Relaxed structures from a DFT study of gaseous InH2Cl; name: chlorodihydridoindium

They can include metastable forms and fragments. An ion may have rearranged or come apart. Learned potentials proposed many of the starting structures.

The neutral form of InH2Cl (1 Cl, 2 H and 1 In atoms, singlet), relaxed in ωB97X-D3(BJ):
4
pbc="F F F"
In 0.062 0.095 -0.222
H 0.475 -1.096 -1.364
H -0.024 1.793 -0.272
Cl -0.513 -0.792 1.858

The cation of InH2Cl (1 Cl, 2 H and 1 In atoms, charge +1, doublet), relaxed in ωB97X-D3(BJ):
4
pbc="F F F"
In 0.047 -0.55 -0.126
H 0.504 -0.798 -1.693
H 0.016 1.851 -0.174
Cl -0.567 -0.502 1.994

The anion of InH2Cl (1 Cl, 2 H and 1 In atoms, charge -1, doublet), relaxed in ωB97X-D3(BJ):
4
pbc="F F F"
In -0.407 0.002 -0.43
H 0.918 -0.885 -1.219
H -0.111 1.748 -0.261
Cl -0.399 -0.866 1.911
